Relaxed structures from a DFT study of B on Si's site at the single Shockley stacking fault (3,1) on (0001) in SiC (P63mc); 4H polytype

They can include metastable forms, forms that only their symmetry keeps from distorting, and reference structures, such as a clean host or a free molecule. Many lattices were held, and may come from another functional. Learned potentials proposed many of the starting structures, and made any amorphous part.

A periodic cell with the fault and a point defect at one site (1 B, 144 C and 143 Si atoms, charge -1), relaxed in r2SCAN:
288
Lattice="9.2277 -5.3276 0 0 10.6552 0 -1.538 -0.8879 30.2142" pbc="T T T"
Si 4.615 -2.664 0.001
Si 7.691 -2.664 0.001
Si 0.001 0 0.001
Si 3.077 0 0.001
Si 6.153 0 0.001
Si 1.539 2.664 0.001
Si 4.615 2.664 0.001
Si 7.691 2.664 0.001
Si 0.001 5.328 0.001
Si 3.077 5.328 0.001
Si 6.153 5.328 0.001
Si 1.539 7.992 0.001
C 4.615 -2.663 1.895
C 7.691 -2.663 1.895
C 0.001 0 1.895
C 3.077 0 1.895
C 6.153 0 1.895
C 1.539 2.664 1.895
C 4.615 2.664 1.895
C 7.691 2.664 1.895
C 0.001 5.328 1.895
C 3.077 5.328 1.895
C 6.153 5.328 1.895
C 1.539 7.992 1.895
Si 7.691 -4.439 2.522
Si 3.077 -1.776 2.522
Si 6.153 -1.776 2.522
Si 1.539 0.888 2.522
Si 4.615 0.888 2.522
Si 7.691 0.888 2.522
Si 0.001 3.552 2.522
Si 3.077 3.552 2.522
Si 6.153 3.552 2.522
Si 1.539 6.216 2.522
Si 4.615 6.216 2.522
Si 0.001 8.88 2.523
C 7.69 -4.44 4.408
C 3.077 -1.776 4.408
C 6.153 -1.776 4.408
C 1.539 0.888 4.408
C 4.615 0.888 4.408
C 7.691 0.888 4.408
C 0.001 3.552 4.408
C 3.077 3.552 4.408
C 6.153 3.552 4.408
C 1.539 6.216 4.408
C 4.615 6.216 4.408
C 0.001 8.879 4.408
Si 6.152 -3.552 5.045
Si 1.539 -0.888 5.044
Si 4.614 -0.888 5.044
Si 7.69 -0.888 5.044
Si 0.001 1.776 5.044
Si 3.076 1.776 5.044
Si 6.152 1.776 5.044
Si 1.538 4.44 5.044
Si 4.614 4.44 5.044
Si 7.69 4.44 5.044
Si 0 7.103 5.045
Si 3.076 7.103 5.044
C 6.152 -3.552 6.936
C 1.538 -0.888 6.934
C 4.614 -0.888 6.934
C 7.689 -0.888 6.935
C 0 1.776 6.934
C 3.076 1.776 6.933
C 6.152 1.776 6.934
C 1.538 4.439 6.934
C 4.614 4.44 6.934
C 7.69 4.44 6.935
C 0 7.103 6.936
C 3.076 7.103 6.935
Si 7.691 -4.44 7.567
Si 3.076 -1.776 7.565
Si 6.151 -1.775 7.567
Si 1.538 0.888 7.565
Si 4.613 0.888 7.565
Si 7.689 0.888 7.567
Si 0 3.551 7.565
Si 3.076 3.551 7.565
Si 6.151 3.552 7.565
Si 1.539 6.214 7.567
Si 4.613 6.215 7.567
Si 0 8.88 7.567
C 7.692 -4.439 9.449
C 3.076 -1.775 9.446
C 6.151 -1.774 9.449
C 1.54 0.889 9.445
C 4.612 0.889 9.445
C 7.688 0.888 9.449
C 0 3.552 9.446
C 3.076 3.55 9.445
C 6.152 3.552 9.446
C 1.539 6.214 9.449
C 4.613 6.214 9.449
C 0.001 8.882 9.449
Si 4.613 -2.664 10.085
Si 7.69 -2.662 10.085
Si 0.006 0.004 10.093
Si 3.076 0.002 10.089
Si 6.146 0.004 10.093
Si 1.54 2.663 10.089
Si 4.612 2.663 10.089
Si 7.69 2.665 10.085
Si -0.001 5.327 10.085
Si 3.076 5.321 10.093
Si 6.153 5.328 10.085
Si 1.539 7.991 10.085
C 4.613 -2.666 11.972
C 7.688 -2.661 11.972
C 0.012 0.007 11.983
C 3.076 0.001 11.971
C 6.14 0.007 11.983
C 1.539 2.664 11.971
C 4.614 2.664 11.971
C 7.692 2.667 11.972
C -0.003 5.328 11.972
C 3.076 5.314 11.983
C 6.155 5.328 11.972
C 1.539 7.989 11.972
Si 7.696 -4.438 12.601
Si 3.076 -1.772 12.601
Si 6.148 -1.771 12.601
Si 1.559 0.901 12.64
Si 4.592 0.901 12.64
Si 7.684 0.889 12.601
Si 3.076 3.527 12.641
Si 0.003 3.551 12.601
Si 6.149 3.55 12.601
Si 1.54 6.21 12.601
Si 4.612 6.21 12.601
Si 0.004 8.884 12.602
C 7.705 -4.435 14.483
C 3.077 -1.777 14.481
C 6.141 -1.765 14.483
C 1.634 0.943 14.52
C 4.518 0.944 14.52
C 7.675 0.893 14.483
C 3.077 3.442 14.52
C -0.001 3.553 14.481
C 6.154 3.553 14.481
C 1.542 6.201 14.483
C 4.612 6.201 14.483
C 0.012 8.89 14.483
Si 6.152 -3.551 15.101
Si 7.689 -0.887 15.1
Si 1.559 -0.845 15.099
Si 4.594 -0.845 15.099
Si 0.047 1.773 15.099
B 3.076 1.776 15.102
Si 6.105 1.773 15.099
Si 1.565 4.401 15.099
Si 4.588 4.401 15.099
Si 7.692 4.44 15.1
Si 0 7.103 15.101
Si 3.076 7.102 15.1
C 3.076 1.776 16.876
C 6.152 -3.552 16.991
C 1.539 -0.888 16.99
C 4.613 -0.887 16.989
C 7.689 -0.888 16.989
C 0.001 1.776 16.989
C 6.151 1.776 16.989
C 1.538 4.438 16.99
C 4.614 4.438 16.99
C 7.69 4.44 16.99
C 0 7.103 16.991
C 3.077 7.103 16.99
Si 4.613 -2.659 17.609
Si 7.694 -2.665 17.609
Si 0.003 0.002 17.609
Si 3.076 0.032 17.577
Si 6.148 0.002 17.609
Si 1.566 2.648 17.577
Si 4.586 2.647 17.577
Si 7.685 2.662 17.609
Si 0.003 5.324 17.61
Si 3.076 5.324 17.609
Si 6.149 5.324 17.61
Si 1.54 7.995 17.61
C 4.613 -2.664 19.509
C 7.69 -2.665 19.509
C -0.001 -0.001 19.508
C 3.075 0.006 19.495
C 6.152 -0.001 19.508
C 1.543 2.66 19.495
C 4.607 2.66 19.495
C 7.688 2.663 19.509
C 0 5.326 19.509
C 3.075 5.328 19.508
C 6.151 5.326 19.509
C 1.538 7.991 19.509
Si 6.151 -3.553 20.131
Si 1.541 -0.885 20.125
Si 4.609 -0.885 20.124
Si 7.689 -0.889 20.131
Si 0.005 1.776 20.124
Si 3.075 1.775 20.126
Si 6.146 1.776 20.124
Si 1.539 4.434 20.125
Si 4.612 4.434 20.125
Si 7.689 4.439 20.131
Si -0.001 7.103 20.131
Si 3.076 7.103 20.131
C 6.151 -3.553 22.031
C 1.539 -0.888 22.028
C 4.612 -0.888 22.028
C 7.689 -0.889 22.031
C 0.001 1.775 22.028
C 3.075 1.775 22.03
C 6.15 1.775 22.028
C 1.537 4.437 22.028
C 4.613 4.437 22.028
C 7.69 4.439 22.031
C -0.001 7.102 22.031
C 3.075 7.102 22.031
Si 4.613 -2.664 22.649
Si 7.69 -2.665 22.649
Si 0.001 0 22.648
Si 3.075 0 22.648
Si 6.15 0 22.648
Si 1.538 2.662 22.648
Si 4.613 2.662 22.648
Si 7.688 2.662 22.649
Si 0 5.326 22.649
Si 3.075 5.325 22.648
Si 6.151 5.326 22.649
Si 1.538 7.991 22.649
C 4.614 -2.664 24.543
C 7.69 -2.665 24.543
C 0 -0.001 24.543
C 3.076 -0.001 24.543
C 6.151 -0.001 24.543
C 1.538 2.663 24.543
C 4.614 2.663 24.543
C 7.689 2.663 24.543
C 0 5.326 24.543
C 3.076 5.326 24.543
C 6.151 5.326 24.543
C 1.538 7.991 24.543
Si 7.69 -4.441 25.171
Si 3.076 -1.776 25.171
Si 6.152 -1.777 25.171
Si 1.538 0.887 25.171
Si 4.614 0.887 25.171
Si 7.69 0.887 25.171
Si 0.001 3.551 25.172
Si 3.076 3.551 25.171
Si 6.152 3.551 25.172
Si 1.538 6.215 25.171
Si 4.614 6.215 25.171
Si 0 8.879 25.171
C 7.69 -4.44 27.07
C 3.076 -1.776 27.07
C 6.152 -1.776 27.07
C 1.539 0.887 27.07
C 4.614 0.887 27.07
C 7.69 0.887 27.07
C 0.001 3.551 27.07
C 3.077 3.551 27.07
C 6.152 3.551 27.07
C 1.539 6.215 27.07
C 4.614 6.215 27.07
C 0.001 8.879 27.07
Si 4.614 -2.664 27.693
Si 7.691 -2.664 27.693
Si 0.001 0 27.693
Si 3.077 0 27.693
Si 6.152 0 27.693
Si 1.539 2.663 27.693
Si 4.615 2.663 27.693
Si 7.69 2.663 27.693
Si 0.001 5.327 27.693
Si 3.077 5.327 27.693
Si 6.153 5.327 27.693
Si 1.539 7.991 27.693
C 4.615 -2.664 29.583
C 7.691 -2.664 29.583
C 0.001 0 29.583
C 3.077 0 29.583
C 6.153 0 29.583
C 1.539 2.664 29.583
C 4.615 2.664 29.583
C 7.691 2.664 29.583
C 0.001 5.328 29.583
C 3.077 5.328 29.583
C 6.153 5.328 29.583
C 1.539 7.992 29.583

A periodic cell with the fault and a point defect at one site (1 B, 144 C and 143 Si atoms, charge -1), relaxed in r2SCAN:
288
Lattice="9.2277 -5.3276 0 0 10.6552 0 -1.538 -0.8879 30.2142" pbc="T T T"
C 4.616 -2.664 1.893
C 7.691 -2.664 1.893
C 0.002 0 1.893
C 3.078 0 1.893
C 6.153 0 1.893
C 1.54 2.664 1.893
C 4.615 2.664 1.893
C 7.691 2.664 1.893
C 0.002 5.328 1.893
C 3.078 5.328 1.893
C 6.153 5.328 1.893
C 1.54 7.991 1.893
Si 7.691 -4.44 2.518
Si 3.078 -1.776 2.518
Si 6.153 -1.776 2.518
Si 1.539 0.888 2.518
Si 4.615 0.888 2.518
Si 7.691 0.888 2.518
Si 0.002 3.552 2.518
Si 3.077 3.552 2.518
Si 6.153 3.552 2.518
Si 1.54 6.216 2.518
Si 4.615 6.216 2.518
Si 0.002 8.879 2.518
C 7.691 -4.44 4.406
C 3.077 -1.776 4.406
C 6.153 -1.776 4.406
C 1.539 0.887 4.405
C 4.615 0.887 4.406
C 7.691 0.887 4.406
C 0.001 3.551 4.406
C 3.077 3.551 4.406
C 6.153 3.551 4.406
C 1.539 6.215 4.406
C 4.615 6.215 4.406
C 0.001 8.879 4.406
Si 6.153 -3.552 5.04
Si 1.539 -0.888 5.04
Si 4.615 -0.888 5.04
Si 7.691 -0.888 5.04
Si 0.001 1.775 5.04
Si 3.077 1.775 5.04
Si 6.153 1.775 5.04
Si 1.539 4.439 5.04
Si 4.615 4.439 5.04
Si 7.691 4.439 5.04
Si 0.001 7.103 5.04
Si 3.077 7.103 5.04
C 6.153 -3.553 6.932
C 1.539 -0.889 6.932
C 4.615 -0.889 6.932
C 7.69 -0.889 6.932
C 0.001 1.775 6.932
C 3.077 1.775 6.932
C 6.153 1.775 6.932
C 1.539 4.439 6.932
C 4.615 4.439 6.932
C 7.69 4.439 6.932
C 0.001 7.102 6.932
C 3.077 7.102 6.932
Si 7.691 -4.441 7.561
Si 3.077 -1.777 7.561
Si 6.152 -1.777 7.562
Si 1.539 0.887 7.561
Si 4.614 0.887 7.562
Si 7.691 0.887 7.562
Si 0.001 3.551 7.561
Si 3.077 3.551 7.562
Si 6.153 3.551 7.561
Si 1.538 6.215 7.562
Si 4.615 6.215 7.562
Si 0.001 8.879 7.561
C 7.691 -4.441 9.445
C 3.076 -1.777 9.445
C 6.152 -1.777 9.446
C 1.539 0.887 9.445
C 4.615 0.887 9.445
C 7.691 0.887 9.446
C 0.001 3.55 9.445
C 3.077 3.55 9.445
C 6.153 3.551 9.445
C 1.538 6.214 9.446
C 4.615 6.215 9.445
C 0.001 8.878 9.445
Si 4.613 -2.664 10.084
Si 7.691 -2.665 10.084
Si 0.001 -0.001 10.084
Si 3.076 -0.001 10.084
Si 6.153 -0.001 10.082
Si 1.539 2.662 10.084
Si 4.616 2.664 10.084
Si 7.691 2.663 10.084
Si 0.001 5.325 10.084
Si 3.077 5.327 10.082
Si 6.153 5.327 10.084
Si 1.538 7.991 10.084
C 4.611 -2.663 11.974
C 7.69 -2.666 11.972
C 0.001 -0.001 11.971
C 3.076 0 11.972
C 6.152 -0.001 11.97
C 1.539 2.662 11.972
C 4.618 2.665 11.974
C 7.691 2.663 11.972
C 0.001 5.322 11.974
C 3.077 5.326 11.97
C 6.153 5.328 11.972
C 1.537 7.99 11.972
Si 7.692 -4.442 12.608
Si 3.071 -1.774 12.611
Si 6.151 -1.777 12.603
Si 1.537 0.886 12.608
Si 4.615 0.888 12.603
Si 7.691 0.886 12.603
Si 0.001 3.544 12.611
Si 3.077 3.551 12.603
Si 6.158 3.554 12.611
Si 1.538 6.213 12.603
Si 4.614 6.215 12.603
Si 0 8.88 12.608
C 7.691 -4.441 14.484
C 3.065 -1.77 14.495
C 6.149 -1.776 14.484
C 1.538 0.887 14.484
C 4.616 0.889 14.483
C 7.691 0.884 14.483
C 0 3.538 14.495
C 3.079 3.552 14.483
C 6.163 3.557 14.495
C 1.538 6.212 14.483
C 4.612 6.217 14.484
C 0 8.879 14.484
Si 6.154 -3.554 15.113
Si 4.608 -0.888 15.115
Si 7.692 -0.895 15.115
Si 3.074 1.773 15.113
Si 6.156 1.779 15.115
Si 1.536 4.433 15.115
Si 4.62 4.44 15.116
Si 0 7.105 15.113
Si 3.072 7.107 15.115
Si 1.517 -0.877 15.153
Si 0 1.751 15.154
Si 7.711 4.451 15.154
C 6.149 -3.551 16.993
C 4.599 -0.883 16.997
C 7.692 -0.905 16.997
C 1.442 -0.834 17.033
C 0 1.665 17.033
C 3.079 1.777 16.993
C 6.164 1.785 16.997
C 1.535 4.423 16.997
C 4.629 4.445 16.997
C 7.785 4.494 17.033
C 0 7.099 16.993
C 3.063 7.113 16.997
Si 4.611 -2.663 17.618
Si 7.714 -2.705 17.617
B 0 -0.001 17.617
Si 3.029 -0.002 17.617
Si 6.152 -0.001 17.62
Si 1.514 2.622 17.617
Si 4.616 2.664 17.618
Si 7.713 2.704 17.618
Si 0 5.323 17.618
Si 3.076 5.327 17.62
Si 6.199 5.326 17.617
Si 1.514 8.031 17.617
C -0.001 -0.001 19.401
C 4.612 -2.664 19.513
C 7.688 -2.667 19.512
C 3.074 0.001 19.512
C 6.151 -0.001 19.514
C 1.539 2.661 19.512
C 4.614 2.663 19.513
C 7.692 2.662 19.512
C -0.001 5.325 19.513
C 3.075 5.326 19.514
C 6.152 5.328 19.512
C 1.535 7.99 19.512
Si 6.153 -3.554 20.131
Si 1.509 -0.873 20.097
Si 4.608 -0.887 20.131
Si 7.69 -0.895 20.131
Si -0.001 1.743 20.097
Si 3.073 1.773 20.131
Si 6.156 1.778 20.131
Si 1.537 4.433 20.131
Si 4.618 4.441 20.131
Si 7.717 4.454 20.097
Si -0.001 7.104 20.131
Si 3.071 7.106 20.131
C 6.149 -3.552 22.031
C 1.531 -0.886 22.016
C 4.612 -0.889 22.031
C 7.689 -0.89 22.031
C -0.001 1.768 22.016
C 3.076 1.775 22.031
C 6.152 1.775 22.031
C 1.537 4.437 22.031
C 4.614 4.439 22.031
C 7.694 4.442 22.016
C -0.001 7.101 22.031
C 3.074 7.103 22.031
Si 4.613 -2.665 22.647
Si 7.693 -2.669 22.641
Si -0.001 -0.001 22.641
Si 3.069 -0.002 22.641
Si 6.151 -0.001 22.647
Si 1.533 2.658 22.641
Si 4.613 2.663 22.647
Si 7.691 2.668 22.641
Si -0.001 5.326 22.647
Si 3.075 5.327 22.647
Si 6.156 5.325 22.641
Si 1.535 7.996 22.641
C 4.613 -2.665 24.542
C 7.69 -2.665 24.539
C -0.001 -0.001 24.541
C 3.074 -0.002 24.539
C 6.151 -0.001 24.542
C 1.536 2.662 24.539
C 4.613 2.663 24.542
C 7.689 2.664 24.54
C -0.001 5.327 24.542
C 3.075 5.327 24.542
C 6.153 5.326 24.54
C 1.537 7.992 24.539
Si 7.69 -4.441 25.166
Si 3.075 -1.776 25.167
Si 6.153 -1.777 25.167
Si 1.537 0.887 25.166
Si 4.612 0.886 25.167
Si 7.689 0.888 25.167
Si 0 3.55 25.167
Si 3.074 3.55 25.166
Si 6.152 3.551 25.167
Si 1.538 6.216 25.167
Si 4.615 6.214 25.166
Si 0 8.88 25.166
C 7.69 -4.44 27.068
C 3.076 -1.776 27.068
C 6.153 -1.776 27.067
C 1.538 0.888 27.067
C 4.614 0.887 27.067
C 7.69 0.888 27.067
C 0.001 3.552 27.068
C 3.076 3.551 27.067
C 6.152 3.552 27.068
C 1.539 6.216 27.067
C 4.615 6.215 27.067
C 0.001 8.879 27.068
Si 4.615 -2.664 27.688
Si 7.691 -2.664 27.688
Si 0.001 0 27.688
Si 3.076 0 27.688
Si 6.152 0 27.688
Si 1.538 2.664 27.688
Si 4.614 2.664 27.688
Si 7.69 2.664 27.688
Si 0.001 5.328 27.688
Si 3.077 5.328 27.688
Si 6.153 5.327 27.688
Si 1.539 7.991 27.688
C 4.615 -2.664 29.58
C 7.691 -2.663 29.581
C 0.002 0 29.581
C 3.077 0 29.581
C 6.153 0 29.58
C 1.539 2.664 29.581
C 4.615 2.664 29.581
C 7.691 2.664 29.581
C 0.002 5.328 29.581
C 3.078 5.328 29.58
C 6.153 5.328 29.581
C 1.54 7.992 29.581
Si 3.078 -3.551 30.211
Si 6.153 -3.551 30.211
Si -1.536 -0.888 30.211
Si 1.539 -0.888 30.211
Si 4.615 -0.888 30.21
Si 0.002 1.776 30.211
Si 3.077 1.776 30.211
Si 6.153 1.776 30.211
Si -1.536 4.44 30.211
Si 1.54 4.44 30.21
Si 4.615 4.44 30.211
Si 0.002 7.104 30.211

A periodic cell with the fault and a point defect at one site (1 B, 144 C and 143 Si atoms, charge -1), relaxed in r2SCAN:
288
Lattice="9.2277 -5.3276 0 0 10.6552 0 -1.538 -0.8879 30.2142" pbc="T T T"
Si 4.615 -2.663 0.005
Si 7.69 -2.663 0.005
Si 0.001 0.001 0.004
Si 3.077 0 0.004
Si 6.153 0 0.005
Si 1.539 2.664 0.005
Si 4.615 2.664 0.005
Si 7.69 2.664 0.005
Si 0.001 5.328 0.005
Si 3.077 5.328 0.005
Si 6.152 5.328 0.005
Si 1.539 7.992 0.005
C 4.615 -2.663 1.897
C 7.691 -2.663 1.897
C 0.001 0.001 1.896
C 3.077 0.001 1.896
C 6.153 0.001 1.897
C 1.539 2.665 1.897
C 4.615 2.664 1.897
C 7.691 2.664 1.897
C 0.001 5.329 1.897
C 3.077 5.329 1.897
C 6.153 5.328 1.897
C 1.539 7.992 1.897
Si 7.691 -4.439 2.526
Si 3.077 -1.775 2.526
Si 6.153 -1.775 2.527
Si 1.539 0.889 2.526
Si 4.615 0.889 2.526
Si 7.691 0.889 2.527
Si 0.001 3.553 2.526
Si 3.077 3.553 2.526
Si 6.153 3.552 2.527
Si 1.539 6.216 2.527
Si 4.615 6.216 2.527
Si 0.001 8.88 2.526
C 7.691 -4.44 4.409
C 3.077 -1.775 4.409
C 6.153 -1.776 4.411
C 1.539 0.888 4.409
C 4.615 0.888 4.409
C 7.691 0.888 4.411
C 0.002 3.552 4.409
C 3.077 3.552 4.409
C 6.153 3.552 4.411
C 1.539 6.217 4.411
C 4.615 6.216 4.411
C 0.001 8.88 4.409
Si 6.154 -3.552 5.049
Si 1.539 -0.888 5.047
Si 4.615 -0.887 5.048
Si 7.692 -0.888 5.049
Si 0.001 1.776 5.047
Si 3.077 1.776 5.047
Si 6.152 1.776 5.049
Si 1.539 4.44 5.048
Si 4.614 4.44 5.049
Si 7.691 4.44 5.048
Si 0.001 7.105 5.049
Si 3.077 7.105 5.049
C 6.154 -3.553 6.938
C 1.539 -0.887 6.933
C 4.614 -0.888 6.936
C 7.692 -0.889 6.938
C 0.001 1.776 6.933
C 3.076 1.775 6.933
C 6.151 1.774 6.938
C 1.539 4.439 6.936
C 4.612 4.439 6.937
C 7.691 4.44 6.936
C 0.001 7.106 6.937
C 3.077 7.106 6.938
Si 7.695 -4.441 7.572
Si 3.075 -1.771 7.573
Si 6.153 -1.776 7.567
Si 1.539 0.888 7.568
Si 4.61 0.887 7.573
Si 7.691 0.888 7.568
Si 0.004 3.548 7.573
Si 3.073 3.548 7.572
Si 6.152 3.552 7.567
Si 1.539 6.216 7.567
Si 4.614 6.215 7.568
Si 0.002 8.884 7.573
C 6.151 -1.776 9.446
C 1.538 0.888 9.433
C 7.69 0.888 9.449
C 6.153 3.552 9.446
C 1.538 6.214 9.446
C 4.614 6.216 9.449
C 7.699 -4.441 9.453
C 3.073 -1.768 9.453
C 4.606 0.886 9.453
C 0.006 3.545 9.453
C 3.071 3.545 9.453
C 0.003 8.887 9.453
Si 4.609 -2.659 10.083
Si 7.692 -2.665 10.084
Si 0.025 0.014 10.12
Si 3.052 0.014 10.12
Si 6.146 0.002 10.082
Si 1.539 2.636 10.12
Si 4.613 2.663 10.084
Si 7.695 2.668 10.083
Si 0.002 5.321 10.083
Si 3.075 5.321 10.082
Si 6.159 5.33 10.082
Si 1.539 7.993 10.084
C 4.602 -2.653 11.97
C 7.688 -2.663 11.97
C 6.136 0.004 11.97
C 0.099 0.056 12.008
C 2.977 0.057 12.008
C 1.538 2.55 12.008
C 4.617 2.665 11.97
C 7.702 2.675 11.97
C 0.004 5.311 11.97
C 3.073 5.311 11.97
C 6.168 5.332 11.97
C 1.538 7.988 11.97
Si 7.738 -4.443 12.585
Si 6.15 -1.775 12.587
Si 3.055 -1.733 12.585
B 1.538 0.888 12.6
Si 4.566 0.884 12.585
Si 7.69 0.888 12.586
Si 0.027 3.511 12.585
Si 3.049 3.512 12.585
Si 6.154 3.553 12.587
Si 1.538 6.213 12.587
Si 4.615 6.215 12.586
Si 0.022 8.922 12.585
C 1.539 0.888 14.364
C 7.692 -4.439 14.476
C 3.075 -1.775 14.476
C 6.152 -1.776 14.477
C 4.613 0.888 14.476
C 7.69 0.888 14.476
C 0.001 3.55 14.476
C 3.076 3.55 14.476
C 6.153 3.552 14.477
C 1.538 6.215 14.477
C 4.614 6.215 14.476
C 0.002 8.881 14.476
Si 6.157 -3.554 15.091
Si 1.538 -0.856 15.059
Si 4.61 -0.886 15.092
Si 7.694 -0.892 15.091
Si 0.028 1.76 15.059
Si 3.048 1.76 15.059
Si 6.148 1.774 15.091
Si 1.538 4.435 15.092
Si 4.61 4.436 15.091
Si 7.694 4.442 15.092
Si 0.001 7.108 15.091
Si 3.075 7.108 15.091
C 6.152 -3.553 16.986
C 1.537 -0.881 16.972
C 4.613 -0.888 16.987
C 7.69 -0.889 16.986
C 0.006 1.772 16.972
C 3.069 1.771 16.972
C 6.15 1.774 16.986
C 1.537 4.439 16.987
C 4.612 4.439 16.986
C 7.689 4.439 16.987
C -0.001 7.104 16.986
C 3.075 7.104 16.986
Si 4.614 -2.664 17.609
Si 7.696 -2.668 17.601
Si 0.003 0.001 17.604
Si 3.072 0.001 17.604
Si 6.151 -0.002 17.609
Si 1.537 2.659 17.604
Si 4.607 2.659 17.601
Si 7.688 2.664 17.609
Si 0 5.327 17.609
Si 3.074 5.327 17.609
Si 6.151 5.326 17.609
Si 1.537 7.998 17.601
C 4.613 -2.665 19.509
C 7.69 -2.666 19.505
C -0.001 -0.001 19.507
C 3.074 -0.001 19.507
C 6.15 -0.002 19.509
C 1.536 2.662 19.507
C 4.61 2.662 19.505
C 7.688 2.663 19.509
C -0.002 5.327 19.509
C 3.074 5.327 19.509
C 6.15 5.326 19.509
C 1.536 7.992 19.505
Si 6.151 -3.553 20.131
Si 1.536 -0.889 20.131
Si 4.611 -0.889 20.131
Si 7.688 -0.89 20.131
Si -0.001 1.774 20.131
Si 3.073 1.774 20.131
Si 6.149 1.775 20.131
Si 1.536 4.438 20.131
Si 4.612 4.438 20.131
Si 7.689 4.439 20.131
Si -0.001 7.103 20.131
Si 3.073 7.103 20.131
C 6.15 -3.553 22.031
C 1.536 -0.889 22.031
C 4.612 -0.889 22.031
C 7.688 -0.889 22.031
C -0.002 1.775 22.031
C 3.074 1.775 22.031
C 6.15 1.775 22.031
C 1.536 4.438 22.031
C 4.612 4.438 22.031
C 7.688 4.439 22.031
C -0.001 7.103 22.031
C 3.074 7.103 22.031
Si 4.612 -2.665 22.652
Si 7.688 -2.665 22.653
Si -0.002 -0.001 22.653
Si 3.074 -0.001 22.652
Si 6.15 -0.001 22.652
Si 1.536 2.663 22.652
Si 4.612 2.663 22.652
Si 7.688 2.663 22.652
Si -0.002 5.326 22.652
Si 3.074 5.326 22.652
Si 6.15 5.327 22.652
Si 1.536 7.991 22.653
C 4.613 -2.664 24.544
C 7.688 -2.664 24.545
C -0.001 -0.001 24.545
C 3.075 -0.001 24.545
C 6.151 -0.001 24.545
C 1.537 2.663 24.545
C 4.613 2.663 24.545
C 7.688 2.663 24.544
C -0.001 5.327 24.544
C 3.075 5.327 24.544
C 6.15 5.327 24.544
C 1.537 7.991 24.545
Si 7.688 -4.44 25.175
Si 3.075 -1.776 25.175
Si 6.15 -1.776 25.175
Si 1.537 0.887 25.175
Si 4.613 0.887 25.175
Si 7.689 0.887 25.175
Si -0.001 3.551 25.175
Si 3.075 3.551 25.175
Si 6.151 3.551 25.175
Si 1.537 6.215 25.175
Si 4.613 6.215 25.175
Si -0.001 8.879 25.175
C 7.689 -4.44 27.072
C 3.075 -1.776 27.071
C 6.151 -1.776 27.072
C 1.538 0.888 27.071
C 4.613 0.888 27.071
C 7.689 0.888 27.071
C -0.001 3.552 27.071
C 3.075 3.552 27.071
C 6.151 3.552 27.071
C 1.537 6.215 27.071
C 4.613 6.215 27.071
C -0.001 8.879 27.072
Si 4.613 -2.664 27.696
Si 7.689 -2.664 27.697
Si 0 0 27.696
Si 3.076 0 27.697
Si 6.151 0 27.697
Si 1.538 2.664 27.696
Si 4.614 2.664 27.696
Si 7.689 2.664 27.696
Si -0.001 5.327 27.697
Si 3.075 5.327 27.696
Si 6.151 5.327 27.697
Si 1.538 7.991 27.696
C 4.614 -2.663 29.585
C 7.69 -2.663 29.585
C 0.001 0.001 29.584
C 3.077 0 29.585
C 6.153 0 29.585
C 1.539 2.664 29.585
C 4.615 2.664 29.584
C 7.69 2.664 29.585
C 0.001 5.328 29.585
C 3.077 5.328 29.585
C 6.152 5.328 29.585
C 1.539 7.992 29.585
